Relaxed point defects in Zr4AlC3 (P63/mmc)

Each is one defect in a periodic cell, named by the atoms that it adds and removes. Nearby atoms may have rearranged, and its site needn't be the most stable one. Unless it was free, the lattice is the bulk crystal's, which may come from another functional.

Au in place of one Al atom (Al13AuC42Zr56, net moment 0.8 μB), relaxed in r2SCAN:
112
Lattice="-8.3513 -2.893 0 6.681 -5.7859 0 0 0 25.3003" pbc="T T T"
C -1.668 -8.675 0.011
C -3.338 -5.789 0.011
C -0.004 -5.786 0.011
C 3.34 -5.785 0.005
C -5.011 -2.894 0.005
C -1.669 -2.893 0.005
C 1.67 -2.893 0.008
Zr -1.67 -6.75 1.345
Zr 1.666 -6.749 1.318
Zr -6.683 -3.853 1.316
Zr -3.339 -3.862 1.318
Zr -0.003 -3.861 1.316
Zr 3.345 -3.858 1.316
Zr -1.667 -0.961 1.318
C -0.011 -7.704 2.823
C -4.993 -4.829 2.778
C -1.674 -4.836 2.823
C 1.654 -4.833 2.778
C 5.025 -4.817 2.823
C -3.341 -1.929 2.76
C -0.002 -1.909 2.778
Zr 3.331 -5.797 3.937
Zr -4.996 -2.895 3.937
Zr -1.675 -2.879 3.937
Zr 1.67 -2.893 3.915
Zr -3.356 -5.783 4.002
Zr 0.01 -5.774 4.002
Zr 0.005 -0.015 4.002
Au -1.67 -6.75 6.325
Al 1.847 -6.834 6.325
Al -6.365 -4.06 6.325
Al 3.007 -4.029 6.325
Al -3.356 -3.662 6.325
Al 0.018 -3.482 6.325
Al -1.831 -1.076 6.325
Zr -3.356 -5.783 8.648
Zr 0.01 -5.774 8.648
Zr 0.005 -0.015 8.648
Zr 3.331 -5.797 8.713
Zr -4.996 -2.895 8.713
Zr -1.675 -2.879 8.713
Zr 1.67 -2.893 8.735
C -0.011 -7.704 9.827
C -1.674 -4.836 9.827
C 5.025 -4.817 9.827
C -4.993 -4.829 9.872
C 1.654 -4.833 9.872
C -3.341 -1.929 9.89
C -0.002 -1.909 9.872
Zr -1.67 -6.75 11.305
Zr 1.666 -6.749 11.332
Zr -6.683 -3.853 11.334
Zr -3.339 -3.862 11.332
Zr -0.003 -3.861 11.334
Zr 3.345 -3.858 11.334
Zr -1.667 -0.961 11.332
C -1.668 -8.675 12.639
C -3.338 -5.789 12.639
C -0.004 -5.786 12.639
C 3.34 -5.785 12.645
C -5.011 -2.894 12.645
C -1.669 -2.893 12.645
C 1.67 -2.893 12.642
Zr -0.001 -7.713 13.954
Zr -5.011 -4.822 13.958
Zr -1.671 -4.823 13.954
Zr 1.669 -4.821 13.958
Zr 5.013 -4.822 13.954
Zr -3.341 -1.929 13.958
Zr 0.001 -1.928 13.958
C -1.67 -6.75 15.424
C 1.671 -6.75 15.428
C -6.682 -3.858 15.429
C -3.341 -3.857 15.428
C 0.001 -3.858 15.429
C 3.34 -3.856 15.429
C -1.671 -0.965 15.428
Zr -3.34 -5.786 16.593
Zr -0.001 -5.786 16.593
Zr 3.341 -5.786 16.596
Zr -5.011 -2.893 16.596
Zr -1.67 -2.894 16.596
Zr 1.67 -2.893 16.596
Zr 0 0.001 16.593
Al -0.008 -7.712 18.975
Al -5.002 -4.823 18.975
Al -1.669 -4.83 18.975
Al 1.665 -4.828 18.975
Al 5.017 -4.816 18.975
Al -3.341 -1.929 18.975
Al -0.003 -1.92 18.975
Zr -3.34 -5.786 21.358
Zr -0.001 -5.786 21.358
Zr 3.341 -5.786 21.355
Zr -5.011 -2.893 21.355
Zr -1.67 -2.894 21.355
Zr 1.67 -2.893 21.354
Zr 0 0.001 21.358
C -1.67 -6.75 22.526
C 1.671 -6.75 22.523
C -6.682 -3.858 22.522
C -3.341 -3.857 22.523
C 0.001 -3.858 22.522
C 3.34 -3.856 22.522
C -1.671 -0.965 22.523
Zr -0.001 -7.713 23.997
Zr -5.011 -4.822 23.993
Zr -1.671 -4.823 23.997
Zr 1.669 -4.821 23.993
Zr 5.013 -4.822 23.997
Zr -3.341 -1.929 23.992
Zr 0.001 -1.928 23.993
